Relaxed surfaces of PdPtS2 (I4122)

Miller indices refer to the conventional cell with roughly a = 5.0 Å, c = 12.2 Å. A slab's termination, or an adsorbate's site, needn't be the most stable one. Unless it was free, the lattice is the bulk crystal's, which may come from another functional.

A (112) slab (8 Pd, 8 Pt and 16 S atoms), relaxed in r2SCAN:
32
Lattice="6.9886 0 0 0 7.0688 0 0 0 24.9215" pbc="T T F"
S 0.014 2.126 7.227
S 3.484 2.091 7.252
Pd 0.013 0.006 7.97
Pt 3.485 7.064 8.038
Pt 1.743 3.407 8.068
Pd 5.248 3.379 8.1
S 0.003 4.819 8.681
S 3.492 4.806 8.681
S 3.501 0.476 10.209
S 6.981 0.486 10.176
Pd 1.748 1.878 10.803
Pt 5.238 1.852 10.838
Pt 6.981 5.371 10.938
Pd 3.5 5.346 10.954
S 3.498 3.146 11.684
S 6.982 3.17 11.657
S 0.004 5.81 13.237
S 3.488 5.785 13.265
Pd 0.005 3.61 13.968
Pt 3.487 3.585 13.983
Pt 1.744 0.035 14.083
Pd 5.242 0.009 14.119
S 0.007 1.411 14.713
S 3.486 1.4 14.746
S 3.497 4.136 16.24
S 6.986 4.15 16.24
Pd 1.754 5.576 16.821
Pt 6.979 1.891 16.883
Pt 5.237 5.549 16.854
Pd 3.507 1.88 16.952
S 3.508 6.829 17.694
S 6.978 6.865 17.669

A (114) slab (20 Pd, 20 Pt and 40 S atoms), relaxed in r2SCAN:
80
Lattice="6.9886 0 0 0 18.6116 0 0 0 25.8166" pbc="T T F"
S 0.044 8.768 7.353
S 3.485 3.725 8.235
S 6.978 3.732 8.242
S 3.474 8.289 8.227
Pd 1.345 7.238 8.313
Pt 0.113 10.806 8.337
S 4.177 17.803 8.332
Pd 6.672 1.485 8.417
Pt 5.614 7.431 8.354
Pd 3.398 10.712 8.373
S 3.474 12.978 8.358
S 6.987 13.047 8.352
S 6.32 17.758 8.355
Pt 3.788 1.496 8.469
Pd 5.227 4.753 9.434
Pt 1.738 4.693 9.451
Pd 1.74 14.029 9.528
Pt 5.219 13.963 9.547
S 0.029 10.361 10.534
S 6.967 1.146 10.639
S 0.008 5.729 10.604
S 3.466 5.762 10.582
Pd 0.023 8.028 10.607
Pt 3.448 8.117 10.579
S 3.484 10.41 10.593
S 3.513 15.099 10.611
S 6.937 15.12 10.594
Pd 3.701 17.447 10.634
Pt 6.8 17.462 10.642
S 3.548 1.14 10.659
Pd 5.256 11.496 11.64
Pd 1.765 2.201 11.707
Pt 1.749 11.451 11.689
Pt 5.255 2.208 11.757
S 0.028 3.176 12.908
S 3.496 3.173 12.935
Pt 0.035 5.491 12.908
Pd 3.464 5.491 12.908
S 0.028 7.805 12.909
S 3.496 7.808 12.882
S 0.017 12.463 12.871
S 3.49 12.478 12.869
Pt 3.49 14.796 12.908
Pd 6.981 14.796 12.908
S 0.017 17.13 12.946
S 3.49 17.115 12.948
Pd 1.765 8.78 14.109
Pt 5.255 8.773 14.06
Pt 1.749 18.141 14.128
Pd 5.256 18.096 14.176
S 3.484 0.571 15.224
Pt 3.448 2.864 15.238
Pd 0.023 2.953 15.21
S 3.466 5.219 15.235
S 0.008 5.252 15.213
S 3.548 9.841 15.158
S 6.967 9.835 15.178
Pd 3.701 12.146 15.183
Pt 6.8 12.131 15.175
S 3.513 14.494 15.206
S 6.937 14.473 15.222
S 0.029 0.62 15.283
Pd 1.74 15.564 16.289
Pt 5.219 15.63 16.269
Pd 5.227 6.229 16.383
Pt 1.738 6.288 16.365
Pt 3.788 9.485 17.347
Pd 3.398 0.27 17.444
Pd 6.672 9.496 17.399
Pt 0.113 0.175 17.48
Pt 5.614 3.55 17.463
Pd 1.345 3.743 17.504
S 4.177 11.79 17.485
S 6.32 11.835 17.462
S 6.987 16.545 17.465
S 3.474 16.615 17.459
S 3.474 2.692 17.589
S 6.978 7.249 17.574
S 3.485 7.256 17.582
S 0.044 2.213 18.464

A (116) slab (12 Pd, 12 Pt and 24 S atoms), relaxed in r2SCAN:
48
Lattice="6.9886 0 0 0 12.1511 0 0 0 24.0046" pbc="T T F"
S 2.795 7.256 7.112
S 0.652 7.162 7.165
Pd 3.125 9.445 7.772
Pt 0.249 9.356 7.858
S 6.954 11.586 7.946
S 3.483 11.669 7.932
S 3.521 4.385 7.955
Pt 2.168 2.854 8.732
Pd 4.913 2.855 8.797
S 0.094 3.815 8.76
Pt 3.331 6.322 9.192
Pt 5.216 0.117 9.348
Pd 1.726 0.154 9.331
Pd 0.25 6.2 9.304
S 0.036 8.462 9.914
S 3.461 8.55 9.888
S 6.965 0.803 10.679
S 3.476 0.758 10.76
Pt 6.981 3.124 11.031
Pd 3.462 3.016 11.09
Pd 5.255 9.247 11.238
S 3.511 5.356 11.316
Pt 1.735 9.25 11.262
S 0.001 5.372 11.43
S 3.495 9.98 12.575
Pt 5.23 6.101 12.743
S 0.017 9.995 12.688
Pd 1.761 6.104 12.767
Pd 6.957 0.184 12.914
Pt 3.487 0.076 12.974
S 6.971 2.442 13.245
S 3.471 2.397 13.325
S 6.955 6.801 14.116
S 3.531 6.889 14.09
Pd 5.22 3.046 14.674
Pt 1.721 3.083 14.656
Pd 3.744 9.151 14.701
Pt 6.826 9.03 14.812
Pd 1.419 0.345 15.208
S 3.589 11.536 15.245
Pt 5.662 0.346 15.273
S 0.027 10.966 16.049
S 6.977 3.682 16.073
S 3.46 3.765 16.058
Pt 3.744 5.995 16.147
Pd 6.619 5.906 16.232
S 4.146 8.189 16.84
S 6.289 8.096 16.893

A (102) slab (12 Pd, 12 Pt and 24 S atoms), relaxed in r2SCAN:
48
Lattice="4.9417 0 0 0 15.7705 0 0 0 23.9201" pbc="T T F"
S 3.778 1.883 7.186
S 1.162 5.796 7.174
S 3.795 9.741 7.198
S 1.151 13.712 7.211
Pt 0.14 3.795 7.476
Pt 4.827 7.745 7.46
Pd 0.204 11.658 7.472
Pd 4.714 15.594 7.495
Pd 2.42 2.42 9.01
Pd 2.536 6.355 8.994
Pt 2.432 10.292 9.008
Pt 2.499 14.246 9.023
S 1.25 0.405 9.1
S 3.688 4.338 9.116
S 1.285 8.287 9.095
S 3.665 12.238 9.079
Pt 0.05 0.814 11.038
S 1.227 2.815 11.007
Pt 4.892 4.754 11.035
S 3.713 6.757 11.002
Pd 0.063 8.697 11.029
S 1.24 10.709 10.988
Pd 4.881 12.64 11.033
S 3.708 14.652 10.993
S 3.711 1.262 12.932
Pd 2.533 3.274 12.891
S 1.242 5.214 12.919
Pt 2.421 7.216 12.885
S 3.698 9.156 12.913
Pt 2.521 11.157 12.883
S 1.237 13.089 12.927
Pd 2.41 15.102 12.887
S 3.756 3.684 14.825
S 1.217 7.633 14.804
S 3.721 11.565 14.821
S 1.195 15.503 14.841
Pt 4.903 1.678 14.912
Pd 0.066 5.616 14.926
Pd 4.891 9.551 14.91
Pt 0.029 13.495 14.897
Pd 2.675 0.313 16.448
Pt 2.61 8.176 16.444
Pd 2.244 12.148 16.425
Pt 2.357 4.226 16.46
S 1.324 2.23 16.723
S 3.633 6.175 16.746
S 1.308 10.088 16.735
S 3.622 14.029 16.709
